Relaxed surfaces of Sc15N12W8Ru24 (P-3)

Miller indices refer to the conventional cell with roughly a = 5.5 Å, c = 30.2 Å. A slab's termination, or an adsorbate's site, needn't be the most stable one. Unless it was free, the lattice is the bulk crystal's, which may come from another functional.

A (0001) slab (12 N, 24 Ru, 15 Sc and 8 W atoms, net moment 3.6 μB), relaxed in r2SCAN with the first 39 atoms held:
59
Lattice="5.4851 0 0 -2.7425 4.7502 0 0 0 42.8209" pbc="T T F"
Sc 0 0 12.578
Sc 2.743 1.583 12.579
Sc 0 3.167 12.578
N 1.828 0.002 13.892
N 4.57 1.582 13.892
N 1.83 3.167 13.892
Sc 0.914 1.586 15.14
Sc -1.826 3.166 15.14
Sc 0.912 4.749 15.14
N 0 0 16.532
N 2.743 1.583 16.532
N 0 3.167 16.517
Sc -0.908 1.584 17.707
Sc 1.825 3.172 17.707
Sc -0.917 4.745 17.707
Ru 4.02 0.712 20.152
Ru 1.349 0.913 20.152
Ru 2.859 3.126 20.152
W 0 3.167 20.333
Ru -0.015 1.558 22.313
Ru -1.385 3.984 22.313
Ru 1.401 3.958 22.313
W 2.743 1.583 22.428
Ru 1.369 0.791 24.499
Ru 4.115 0.79 24.499
W 0 3.167 24.535
Ru 2.743 3.168 24.499
Ru 0.001 1.585 26.673
W 2.743 1.583 26.691
Ru -1.371 3.957 26.673
Ru 1.369 3.959 26.673
Ru 1.373 0.791 28.849
Ru 4.113 0.793 28.849
W 0 3.167 28.832
Ru 2.741 3.165 28.849
Ru -0.001 1.582 31.024
W 2.743 1.583 30.988
Ru -1.372 3.96 31.024
Ru 1.373 3.959 31.024
Sc 3.657 0 7.486
Sc 0.914 1.583 7.486
Sc -1.829 3.167 7.486
N 0 0 8.606
N 2.743 1.583 8.607
N 0 3.167 8.605
Sc 1.828 0 10.03
Sc -0.914 1.583 10.03
Sc 1.829 3.167 10.03
N 0.914 1.584 11.261
N -1.828 3.167 11.261
N 0.914 4.749 11.261
Ru 1.377 0.795 33.221
Ru 4.108 0.795 33.221
W 0 3.167 33.176
Ru 2.742 3.16 33.221
W 2.743 1.583 35.19
Ru 0 1.587 35.294
Ru -1.368 3.957 35.294
Ru 1.368 3.957 35.294
